Relaxed structures from a DFT study of an O vacancy in amorphous In-Ga-Zn oxide (In:Ga:Zn = 5:1:3)

They can include metastable forms and reference structures, such as a clean host or a free molecule. Learned potentials proposed many of the starting structures, and made any amorphous part.

A periodic cell (Ga8In40O95Zn24), relaxed in HSE06:
167
Lattice="12.9703 0 0 0 12.9703 0 0 0 12.9703" pbc="T T T"
Ga 4.865 8.301 0.033
In 3.718 5.046 0.103
O 11.69 9.654 0.096
O 7.659 0.872 0.216
O 3.358 2.927 0.259
O 10.846 3.446 0.273
O 3.502 9.443 0.385
O 12.748 12.165 0.539
In 6.259 2.802 0.75
In 9.208 2.155 0.799
O 5.741 4.858 0.837
Zn 0.853 0.717 0.869
O 8.943 11.219 0.901
O 0.907 7.825 1.036
O 9.694 8.048 1.253
In 10.851 12.124 1.287
O 0.807 2.591 1.536
In 7.188 12.218 1.522
In 7.207 6.192 1.564
O 5.744 7.789 1.622
Zn 12.161 3.672 1.77
O 12.262 5.663 1.772
O 10.479 1.016 1.92
O 9.192 5.454 1.857
In 12.713 9.438 1.932
O 2.632 0.427 2.096
O 3.153 5.077 2.19
In 4.582 12.549 2.248
O 5.113 2.048 2.34
In 2.954 2.717 2.315
O 7.845 2.89 2.292
Zn 3.021 9.409 2.254
In 9.188 9.693 2.377
O 1.408 10.411 2.492
In 1.237 6.385 2.589
In 10.612 6.822 2.784
O 11.051 10.641 2.803
O 7.353 10.417 2.996
O 2.85 7.643 3.22
Zn 5.817 9.215 3.208
O 7.891 0.19 3.298
In 4.613 6.183 3.279
O 4.327 10.544 3.27
O 12.38 7.904 3.422
In 1.485 12.201 3.382
O 11.149 3.306 3.453
In 9.117 4.112 3.498
O 6.708 5.778 3.565
Zn 11.272 1.396 3.711
O 12.59 12.91 3.663
In 6.703 1.83 3.809
O 9.249 8.213 3.825
O 0.914 4.913 4.017
O 5.126 0.057 4.244
O 2.799 2.769 4.385
O 10.2 5.648 4.533
Zn 12.076 4.594 4.581
O 5.242 7.89 4.567
In 7.85 11.739 4.733
O 8.294 2.994 4.977
In 11.584 11.692 5.027
Ga 2.258 4.39 5.143
Zn 6.916 6.978 5.146
O 2.565 12.353 5.123
O 3.734 5.548 5.177
Ga 12.698 8.393 5.205
O 0.116 10.186 5.224
In 3.125 7.895 5.273
In 4.573 11.239 5.344
In 3.823 1.265 5.427
Ga 9.511 8.918 5.468
O 9.683 10.782 5.474
O 10.804 0.758 5.552
O 5.756 2.277 5.654
O 6.538 10.498 5.688
O 1.098 7.368 5.795
O 11.058 8.141 6.122
O 3.172 9.837 6.129
Zn 6.972 3.768 6.24
Zn 9.334 1.91 6.298
O 8.15 0.06 6.415
O 12.087 5.082 6.419
O 8.059 8.133 6.357
In 1.518 11.207 6.537
O 6.628 5.619 6.648
In 10.409 6.2 6.583
O 1.757 4.423 6.945
O 12.66 12.102 6.961
O 5.002 12.564 7.014
O 2.911 1.364 7.202
In 4.588 5.647 7.243
Ga 7.098 9.568 7.176
In 6.514 1.004 7.266
Zn 11.786 0.983 7.335
O 3.414 7.302 7.279
Zn 9.279 11.921 7.485
O 7.828 2.609 7.588
In 1.398 6.491 7.745
O 10.628 2.7 7.776
In 12.488 3.781 7.917
Zn 2.672 3.049 8.046
O 4.54 3.774 7.996
O 9.367 5.436 8.136
O 5.603 9.383 8.131
O 8.558 10.278 8.125
O 0.339 1.953 8.189
In 3.45 9.246 8.191
O 1.347 8.569 8.427
O 2.608 11.356 8.36
In 7.438 6.062 8.609
O 10.592 12.719 8.62
In 3.821 0.2 8.659
Zn 12.236 11.572 8.744
In 9.06 3.293 9.142
O 12.809 5.487 9.077
O 5.43 6.597 9.095
O 11.094 7.65 9.072
O 5.804 1.16 9.256
In 9.668 9.067 9.372
O 2.467 5.617 9.458
O 7.885 7.847 9.579
O 2.981 1.918 9.823
In 5.363 3.194 9.769
O 7.238 4.305 9.805
Zn 10.93 5.93 9.799
Zn 5.818 8.412 9.761
In 12.905 8.503 9.891
O 11.556 10.148 9.855
In 0.756 1.423 10.167
O 3.897 9.607 10.224
O 0.521 12.23 10.161
Ga 10.31 0.427 10.332
O 8.79 1.442 10.259
Zn 4.031 6.194 10.376
In 2.324 11.053 10.46
O 10.195 4.377 10.62
Ga 1.092 5.324 10.642
O 11.711 1.446 10.783
O 0.446 3.536 10.896
O 3.929 12.364 10.857
Zn 5.304 10.794 11.034
In 7.048 0.723 11.098
O 4.827 4.6 11.216
O 0.634 7.091 11.214
O 7.018 11.646 11.211
Zn 11.551 3.206 11.421
O 1.033 9.783 11.389
O 9.288 9.197 11.496
Zn 7.755 7.991 11.568
Zn 6.736 4.853 11.713
O 6.061 8.914 11.719
In 12.346 11.178 11.694
O 10.359 12.114 11.666
In 3.598 1.339 11.781
O 5.57 2.007 11.804
Zn 8.728 11.062 11.904
O 1.58 1.149 12.101
O 10.963 6.647 12.099
O 3.788 7.006 12.196
Zn 2.034 8.336 12.421
O 7.821 6.341 12.467
O 8.038 3.578 12.607
O 1.604 5.144 12.557
Ga 10.502 8.35 12.625
Zn 1.354 3.199 12.687
In 9.593 5.092 12.66
Zn 12.861 6.425 12.958
